Relaxed structures from a DFT study of interstitial Ag near the interface of amorphous HfO2 on amorphous In3GaZn2O8

They can include metastable forms and reference structures, such as a clean host or a free molecule. Learned potentials proposed many of the starting structures, and made any amorphous part.

A periodic cell (AgGa20Hf80In60O320Zn40, charge +3), relaxed in HSE06:
521
Lattice="11 11 0 -11 11 0 0 0 26.6804" pbc="T T T"
O 5.95 8.376 0.055
In 1.683 20.271 0.184
In 1.645 9.292 0.279
O 4.315 16.738 0.3
O 4.622 5.958 0.423
O -5.981 11.003 0.499
O 5.096 11.047 0.54
Ga 0.864 4.097 0.705
O -7.6 8.271 0.681
O 3.399 8.304 0.69
Ag 6.532 6.614 0.794
Ga 0.775 15.116 0.763
In -1.394 1.904 0.914
O -0.455 5.409 0.92
In -1.406 12.794 0.922
O -0.543 16.475 0.922
O 0.351 7.828 1.129
Zn -5.902 12.831 1.087
Zn 5.038 12.933 1.122
O 0.099 18.923 1.171
O -3.995 5.31 1.42
Zn -4.131 7.389 1.406
O -3.965 15.823 1.365
O -2.173 7.337 1.522
O -3.574 9.653 1.452
O 7.608 9.733 1.507
O -2.66 18.14 1.503
In -1.22 20.637 1.646
In -1.41 9.375 1.784
O 0.671 2.664 1.926
O 2.013 5.147 1.865
In -6.191 9.51 1.938
In 4.652 9.58 1.923
O 0.662 10.242 1.916
O -10.211 10.284 1.855
In -9.035 12.012 1.898
O 0.558 13.629 1.927
In 1.835 11.981 2.015
O 1.868 16.127 1.962
In 3.609 6.613 2.14
In 3.621 17.524 2.066
Zn 7.217 11.506 2.245
In -2.121 5.291 2.331
Ga 0.697 6.465 2.369
Zn -3.785 11.328 2.401
O -7.38 13.214 2.441
O 3.535 13.169 2.438
In -2.13 16.215 2.411
Ga 0.666 17.542 2.36
O -1.783 11.404 2.481
O 9.272 11.533 2.474
O -4.558 13.19 2.542
O 6.414 13.317 2.539
Zn 5.935 15.171 2.486
Zn -5.182 14.961 2.616
O -1.839 3.238 2.73
O -5.666 7.625 2.728
Zn 7.19 8.335 2.721
O -1.845 14.187 2.788
O 5.261 7.764 2.931
O -7.872 10.47 2.915
O 3.047 10.451 2.977
Zn 2.96 3.862 3.228
O 2.063 18.451 3.155
O 2.052 7.388 3.271
Zn 2.994 14.848 3.263
O 4.587 5.093 3.439
O 4.562 16.059 3.433
O 5.769 10.687 3.482
O -0.526 5.976 3.638
O -5.256 10.654 3.571
O -0.562 17.059 3.623
In 1.454 9.27 3.723
In 1.537 20.332 3.69
O -0.775 20.152 3.806
O -0.793 9.089 3.882
Zn -6.769 11.861 3.868
Zn 4.223 11.874 3.856
In -0.022 3.354 3.995
Zn -3.216 13.426 4.006
Zn 7.779 13.479 3.983
In 0.003 14.292 4.016
O -3.135 5.618 4.225
O -3.15 16.696 4.244
O 0.646 1.291 4.316
O 0.661 12.23 4.287
In -1.098 11.101 4.534
In 9.916 11.142 4.54
O 7.341 8.237 4.64
O 1.821 4.048 4.72
In -5.284 6.594 4.658
In 5.643 6.567 4.732
In -1.803 7.371 4.68
O 1.823 15 4.747
In -1.678 18.421 4.734
O -3.76 8.092 4.846
O 7.977 11.7 4.936
O -3.024 11.681 4.956
In 6.583 10.02 5.339
In -4.407 9.915 5.359
O -7.547 12.323 5.514
O 3.458 12.297 5.517
O -1.233 3.665 5.622
O -1.227 14.694 5.606
O 3.771 17.91 5.642
O 3.748 6.915 5.686
O -9.192 9.296 5.731
O -3.971 14.136 5.682
O 7.041 14.1 5.693
O 1.797 9.332 5.76
Ga -2.945 4.665 5.854
Ga -2.933 15.687 5.85
In 2.55 5.247 6.247
In 2.581 16.247 6.231
O -4.712 5.531 6.345
O -6.3 9.701 6.335
O 4.713 9.698 6.311
In -9.493 12.12 6.262
In 1.514 12.05 6.265
O -4.67 16.601 6.377
Ga -7.689 8.463 6.513
Ga 3.294 8.487 6.531
O -0.391 11.017 6.526
O 10.625 11.024 6.536
O -1.135 7.906 6.55
O -1.136 18.973 6.598
Ga -6.773 11.4 6.929
Ga 4.238 11.397 6.943
Zn -5.508 14.583 6.917
Zn 5.487 14.595 6.89
Zn 0.265 9.152 7.001
In -3.407 12.429 6.975
In 7.607 12.439 6.979
Zn 0.326 20.184 7.017
O -3.586 10.362 7.214
O 7.417 10.357 7.197
O -2.203 5.299 7.443
O -5.459 12.572 7.401
O 5.55 12.564 7.404
O -2.171 16.325 7.423
O 3.838 4.302 7.502
O 0.981 5.5 7.501
O 3.817 15.263 7.505
O 0.987 16.508 7.469
In -0.457 3.957 7.666
In -0.439 14.956 7.658
O 0.84 2.252 7.917
Ga -1.869 7.025 7.95
O 2.712 11.249 7.919
O -8.298 11.272 7.913
O 0.836 13.225 7.904
O -1.932 13.318 8.049
Ga -1.862 18.039 7.976
O -1.927 2.31 8.073
Zn -4.666 6.054 8.172
Zn -4.657 17.064 8.221
O 2.769 19.108 8.235
O 2.783 8.105 8.253
In -0.723 11.576 8.572
In 10.292 11.575 8.58
O -3.481 7.541 8.737
O 7.526 7.556 8.747
O -4.673 15.094 8.8
O 6.32 15.081 8.806
O 0.446 9.762 8.869
O 0.467 20.77 8.888
Zn 1.452 6.712 9
Zn 1.457 17.704 8.982
In -3.986 9.639 9.094
In 7.021 9.657 9.099
O -0.606 7.016 9.292
O -0.593 18.015 9.302
Zn -5.588 12.314 9.432
Zn 5.414 12.319 9.435
Zn -8.886 12.93 9.369
Zn 2.109 12.924 9.365
In -8.395 9.776 9.542
In 4.291 4.469 9.57
In 2.58 9.764 9.553
O -5.992 10.386 9.571
O 5.008 10.385 9.569
In 4.291 15.458 9.56
O -1.988 10.043 9.739
O 9.026 10.038 9.732
O -3.714 12.277 9.705
O 7.287 12.253 9.705
In -2.994 3.367 9.756
O -0.981 4.234 9.792
O -5.752 6.414 9.83
In -2.988 14.367 9.753
O -0.979 15.235 9.782
O 5.263 6.41 9.87
O 3.968 13.445 9.886
O -7.023 13.457 9.88
O 2.641 16.648 10.247
O 2.648 5.666 10.263
Ga -0.523 8.798 10.27
Ga -0.504 19.799 10.278
O -0.582 1.194 10.525
O -0.595 12.196 10.519
O 1.304 8.045 10.72
O -8.689 11.447 10.745
O 2.297 11.44 10.746
O 1.316 19.03 10.723
Ga -1.212 5.901 10.784
Ga -1.208 16.899 10.79
In -4.015 7.041 10.989
In 6.999 7.054 11.031
In 3.756 18.172 11.14
O 1.645 2.964 11.186
O -3.003 5.262 11.164
In 3.775 7.175 11.169
O -4.37 9.059 11.159
O 6.627 9.065 11.159
In -2.505 11.586 11.245
In 8.511 11.582 11.243
O 1.638 13.955 11.189
O -3 16.264 11.167
O -1.852 7.658 11.328
O -1.844 18.659 11.335
O -7.439 9.142 11.535
O 3.556 9.144 11.549
Ga -5.847 10.12 11.544
Ga 5.149 10.12 11.538
In -0.397 3.028 11.575
In -0.4 14.024 11.577
O -2.496 2.7 11.764
Zn 0.735 11.379 11.844
O -2.493 13.703 11.766
Zn -10.246 11.382 11.853
In -7.439 12.913 11.922
In 3.548 12.907 11.927
O 4.045 4.073 12.098
In 2.028 4.779 12.114
O -0.217 9.687 12.097
O 4.036 15.06 12.099
In 2.022 15.778 12.108
O -0.206 20.687 12.096
O -0.129 5.231 12.169
O -5.577 11.876 12.213
O 5.416 11.873 12.214
O -0.136 16.219 12.172
O -5.606 6.744 12.543
O 5.406 6.755 12.581
In 1.31 8.332 12.798
In 1.314 19.317 12.797
Zn -2.956 4.206 12.902
Zn -2.949 15.205 12.909
O -2.953 10.702 13.02
O 8.041 10.689 13.005
In -1.896 8.798 13.084
In -1.885 19.798 13.093
O -0.165 1.532 13.156
O 2.602 6.608 13.18
O -0.166 12.518 13.163
O 2.596 17.591 13.171
Ga 4.989 5.084 13.269
Ga 4.962 16.092 13.265
O -8.375 12.015 13.569
O 2.633 12.003 13.587
O -5.803 9.853 13.666
O 5.199 9.852 13.684
O -4.606 15.071 13.796
O 6.39 15.105 13.795
O -0.309 7.494 13.863
O -0.308 18.486 13.866
O 1.244 3.949 13.963
Zn -5.138 8.045 13.974
Zn 5.872 8.053 14.04
O 1.243 14.945 13.96
O -3.278 7.75 14.109
O 7.73 7.74 14.107
Hf -4.628 11.398 14.215
Hf 6.364 11.406 14.195
Zn -7.628 10.369 14.333
O -1.804 4.606 14.41
Hf -0.027 5.586 14.366
Zn 3.384 10.364 14.365
O -1.81 15.604 14.422
Hf -0.032 16.581 14.38
Hf 1.204 2.041 14.686
O 2.221 8.773 14.689
Zn 9.803 11.748 14.685
Zn -1.203 11.757 14.706
Hf 1.202 13.047 14.679
O 2.232 19.765 14.666
O 4.334 5.298 15.006
O 4.32 16.298 15.007
O -5.78 12.91 15.098
O 5.222 12.931 15.085
Hf 3.164 6.984 15.326
O -10.493 10.97 15.38
O 0.518 10.986 15.417
O -2.903 11.419 15.402
O 8.09 11.439 15.357
Hf 3.139 17.995 15.352
Zn -2.713 6.723 15.573
Zn -2.713 17.716 15.577
O -0.551 2.448 15.666
O -6.098 7.968 15.677
O 4.88 8.007 15.725
O -0.547 13.459 15.663
O 1.493 5.949 15.823
Hf -5.16 14.872 15.768
Hf 5.832 14.909 15.76
O 1.485 16.921 15.829
O -5.127 10.742 16.182
O 5.882 10.772 16.205
O -8.527 13.391 16.238
O 2.484 13.362 16.234
O -0.991 5.947 16.252
O -7.878 10.718 16.291
O -0.996 16.947 16.267
Hf -1.746 3.867 16.42
O -4.031 5.442 16.398
O 3.167 10.682 16.352
O -3.504 13.782 16.387
O 7.497 13.805 16.36
Hf -1.75 14.869 16.438
O -4.022 16.42 16.387
Hf -9.637 9.75 16.665
Hf 1.37 9.738 16.657
Hf -6.642 12.193 16.843
Hf 4.357 12.235 16.821
O -3.334 7.924 17.085
O 7.619 7.934 17.079
Hf -5.165 8.914 17.2
O 2.52 7.816 17.31
Hf 5.825 8.972 17.288
Hf -3.186 11.897 17.328
Hf 7.804 11.912 17.274
O 4.679 14.414 17.349
O 2.515 18.824 17.289
O -0.187 19.285 17.338
O -0.18 8.274 17.385
O -6.307 14.386 17.353
O 0.153 4.12 17.594
Hf 0.612 6.378 17.634
O 9.492 10.682 17.641
O 0.137 15.11 17.607
Hf 0.649 17.415 17.648
O -1.478 10.664 17.677
Hf 2.025 3.304 17.922
Hf 2.007 14.297 17.912
O -2.34 4.653 18.214
O -2.371 15.631 18.234
O -1.767 2.066 18.263
O -5.044 12.251 18.319
O 5.963 12.297 18.297
O -1.738 13.052 18.259
Hf -1.939 19.805 18.303
Hf -3.901 6.011 18.365
O 5.287 7.33 18.408
O -5.672 7.361 18.43
Hf -1.933 8.801 18.364
Hf -3.929 17.005 18.35
O -6.487 9.874 18.521
O -3.749 10.018 18.529
O 7.255 10.062 18.53
O 1.38 10.601 18.507
O -9.716 10.684 18.467
O 2.187 5.197 18.716
O -7.632 12.877 18.674
O 3.39 12.881 18.684
O 2.189 16.163 18.713
O 4.591 9.797 18.762
O 0.884 2.125 19.123
O 0.912 13.098 19.092
Hf 3.504 8.06 19.183
Hf -0.452 11.53 19.231
Hf -7.395 8.13 19.348
Hf 10.448 11.547 19.257
Hf -0.931 3.67 19.424
Hf -5.748 13.973 19.426
Hf 5.217 13.988 19.414
Hf -0.943 14.652 19.429
O 6.078 15.745 19.396
O -5.003 15.796 19.381
O -0.307 5.862 19.53
O -2.627 7.168 19.505
O -0.318 16.87 19.509
O -2.667 18.191 19.492
O 1.497 18.701 19.747
O 1.463 7.716 19.772
O -0.899 20.42 19.913
O -0.95 9.478 20.027
Hf -5.095 10.679 20.029
Hf -8.516 11.644 20.054
Hf 2.62 11.59 20.08
Hf 6.236 11.002 20.158
O 6.788 13.234 20.511
O -4.164 13.412 20.5
Hf 1.533 5.771 20.643
O 3.659 6.62 20.625
Hf 1.529 16.768 20.618
O 3.634 17.562 20.634
O -1.152 1.991 20.716
O -2.288 4.47 20.735
O -8.299 9.689 20.73
O -6.482 12.021 20.709
O -1.109 12.871 20.699
O -2.255 15.489 20.748
O 2.958 9.6 20.774
O 4.551 12.047 20.769
O -5.93 9.022 20.903
O 0.524 4.001 21.034
O 0.769 11.124 21.001
O -10.379 11.173 21
O 0.501 14.966 21.022
Hf -1.676 6.31 21.146
O 7.959 10.863 21.102
O -6.721 14.673 21.128
O 4.327 14.703 21.132
Hf -1.711 17.358 21.122
Hf 0.773 9.053 21.224
Hf 0.668 20.056 21.185
O -3.678 10.618 21.399
O 5.822 9.592 21.676
O -8.692 12.897 21.688
O 2.329 12.935 21.653
O 0.14 6.952 21.928
Hf 7.463 14.43 21.939
O 0.095 17.971 21.883
Hf -3.521 14.481 21.964
Hf 0.342 2.14 22.054
Hf 4.397 5.476 22.139
O -2.956 7.573 22.076
Hf 0.368 13.121 22.05
O -2.991 18.616 22.115
Hf 4.418 16.517 22.196
O -4.565 5.172 22.392
O -4.602 16.204 22.38
O 2.27 16.644 22.513
O 2.308 5.648 22.551
Hf -7.117 9.129 22.561
Hf 4.025 9.247 22.617
Hf -2.756 9.477 22.627
Hf 7.918 9.577 22.567
Hf -6.851 13.106 22.616
Hf 4.111 13.209 22.646
O -0.73 9.37 22.791
O 1.928 19.574 22.837
O -0.957 20.379 22.756
O 2.012 8.571 22.852
O -2.098 5.372 23.074
O -6.773 11.011 23.092
O -2.152 16.366 23.074
O 4.01 11.155 23.192
O -4.804 13.343 23.242
O 6.16 13.346 23.237
O -2.079 13.597 23.191
O -2.2 2.646 23.3
O -6.225 7.37 23.266
O 4.75 7.355 23.273
O -6.96 15.035 23.619
O 4.036 15.097 23.608
O 0.538 0.651 23.694
O 0.641 11.683 23.733
O 0.378 3.221 23.802
Hf -3.707 6.559 23.792
Hf 1.371 6.886 23.801
O 0.442 14.241 23.805
Hf -3.75 17.575 23.764
Hf 1.345 17.859 23.786
O -2.343 10.876 24.187
O 8.473 10.889 24.228
O -3.671 8.611 24.255
O 7.092 8.605 24.344
O -7.834 12.78 24.489
Hf -1.265 15.174 24.473
Hf -1.294 4.225 24.551
Hf -3.422 12.605 24.565
O 3.206 12.978 24.642
Hf -0.601 21.217 24.574
Hf -0.455 10.243 24.659
Hf 7.478 12.741 24.689
O -7.287 9.201 24.84
O 3.833 9.276 24.825
O -0.025 5.913 24.906
O -4.855 11.148 24.903
O 6.083 11.219 24.928
O -0.095 16.91 24.88
O -5.222 5.816 24.995
O 5.743 5.766 24.999
O 2.784 17.295 25.034
Hf 1.143 1.852 25.235
O 2.856 6.326 25.155
O 0.615 8.51 25.238
Hf -6.873 11.108 25.224
O 0.525 19.491 25.233
Hf 4.093 11.228 25.284
Hf 1.154 12.934 25.285
O -2.916 14.406 25.391
Hf 3.822 4.396 25.515
O -2.549 6.191 25.471
Hf 4.499 7.478 25.456
O -2.633 17.247 25.466
O -2.927 3.484 25.572
Hf -6.531 7.372 25.557
Hf 3.815 15.294 25.577
Hf -3.703 9.864 26.061
Hf 7.261 9.921 26.052
Zn -4.327 15.33 26.129
O -0.22 0.529 26.157
O -0.376 3.12 26.208
O 2.163 3.538 26.195
O -1.689 9.148 26.192
O -0.159 11.577 26.187
O -0.432 14.154 26.216
O -1.776 20.127 26.167
Zn -4.263 4.682 26.303
Hf -0.969 7.113 26.34
O 5.277 14.145 26.34
O 2.115 14.551 26.316
Hf -1.022 18.095 26.269
O -5.875 14.168 26.391
O -4.997 8.311 26.546
O -8.637 11.334 26.472
O 2.38 11.322 26.541
O -3.052 11.942 26.555
O 7.917 11.937 26.641
